Relaxed structures: Sr2Pd2SiGe5

In Sr2Pd2SiGe5, every Pd atom was replaced by Ni, Cu or Pt. Each began in the structure of Sr2Pd2SiGe5, and the atoms and the lattice relaxed within its symmetry.

Sr2Pd2SiGe5 (Amm2), relaxed in r2SCAN (VASP):
{"group": "Amm2", "cell": {"a": 6.32, "b": 6.338, "c": 10.129}, "sites": [["Ge", "2b", 0.5, 0, 0.8978], ["Ge", "8f", 0.243, 0.2451, 0.2555], ["Pd", "2a", 0, 0, 0.6366], ["Pd", "2b", 0.5, 0, 0.1447], ["Si", "2a", 0, 0, 0.3981], ["Sr", "2a", 0, 0, 0.9996], ["Sr", "2b", 0.5, 0, 0.5035]]}

Sr2Pd2SiGe5 (Amm2), relaxed in PBEsol (VASP):
{"group": "Amm2", "cell": {"a": 6.272, "b": 6.293, "c": 10.068}, "sites": [["Ge", "2b", 0.5, 0, 0.8992], ["Ge", "8f", 0.2439, 0.2461, 0.2554], ["Pd", "2a", 0, 0, 0.6363], ["Pd", "2b", 0.5, 0, 0.1443], ["Si", "2a", 0, 0, 0.3991], ["Sr", "2a", 0, 0, 0.9994], ["Sr", "2b", 0.5, 0, 0.5026]]}

Sr2Ni2SiGe5 (Amm2), relaxed in PBEsol (VASP):
{"group": "Amm2", "cell": {"a": 6.112, "b": 6.123, "c": 9.786}, "sites": [["Ge", "2b", 0.5, 0, 0.9104], ["Ge", "8f", 0.2455, 0.2469, 0.249], ["Ni", "2a", 0, 0, 0.6415], ["Ni", "2b", 0.5, 0, 0.1487], ["Si", "2a", 0, 0, 0.4092], ["Sr", "2a", 0, 0, 0.9966], ["Sr", "2b", 0.5, 0, 0.4999]]}

Sr2Cu2SiGe5 (Amm2), relaxed in PBEsol (VASP):
{"group": "Amm2", "cell": {"a": 6.21, "b": 6.249, "c": 9.886}, "sites": [["Cu", "2a", 0, 0, 0.6352], ["Cu", "2b", 0.5, 0, 0.1437], ["Ge", "2b", 0.5, 0, 0.9002], ["Ge", "8f", 0.2459, 0.2471, 0.255], ["Si", "2a", 0, 0, 0.3968], ["Sr", "2a", 0, 0, 0.0015], ["Sr", "2b", 0.5, 0, 0.505]]}

Sr2Pt2SiGe5 (Amm2), relaxed in PBEsol (VASP):
{"group": "Amm2", "cell": {"a": 6.295, "b": 6.34, "c": 9.964}, "sites": [["Ge", "2b", 0.5, 0, 0.8992], ["Ge", "8f", 0.2444, 0.2464, 0.2553], ["Pt", "2a", 0, 0, 0.6371], ["Pt", "2b", 0.5, 0, 0.1451], ["Si", "2a", 0, 0, 0.4003], ["Sr", "2a", 0, 0, 0.9982], ["Sr", "2b", 0.5, 0, 0.5014]]}

Sr2Cu2SiGe5 (Amm2), held on the lattice of Sr2Pd2SiGe5, relaxed in r2SCAN (VASP):
{"group": "Amm2", "cell": {"a": 6.317, "b": 6.336, "c": 10.136}, "sites": [["Cu", "2a", 0, 0, 0.6347], ["Cu", "2b", 0.5, 0, 0.1439], ["Ge", "2b", 0.5, 0, 0.899], ["Ge", "8f", 0.2456, 0.2463, 0.2554], ["Si", "2a", 0, 0, 0.3954], ["Sr", "2a", 0, 0, 0.0017], ["Sr", "2b", 0.5, 0, 0.5061]]}

Sr2Cu2SiGe5 (Amm2), held on the lattice of Sr2Pd2SiGe5, relaxed in PBEsol (VASP):
{"group": "Amm2", "cell": {"a": 6.27, "b": 6.292, "c": 10.072}, "sites": [["Cu", "2a", 0, 0, 0.6348], ["Cu", "2b", 0.5, 0, 0.1437], ["Ge", "2b", 0.5, 0, 0.9003], ["Ge", "8f", 0.2458, 0.2471, 0.2551], ["Si", "2a", 0, 0, 0.3967], ["Sr", "2a", 0, 0, 0.0014], ["Sr", "2b", 0.5, 0, 0.5049]]}
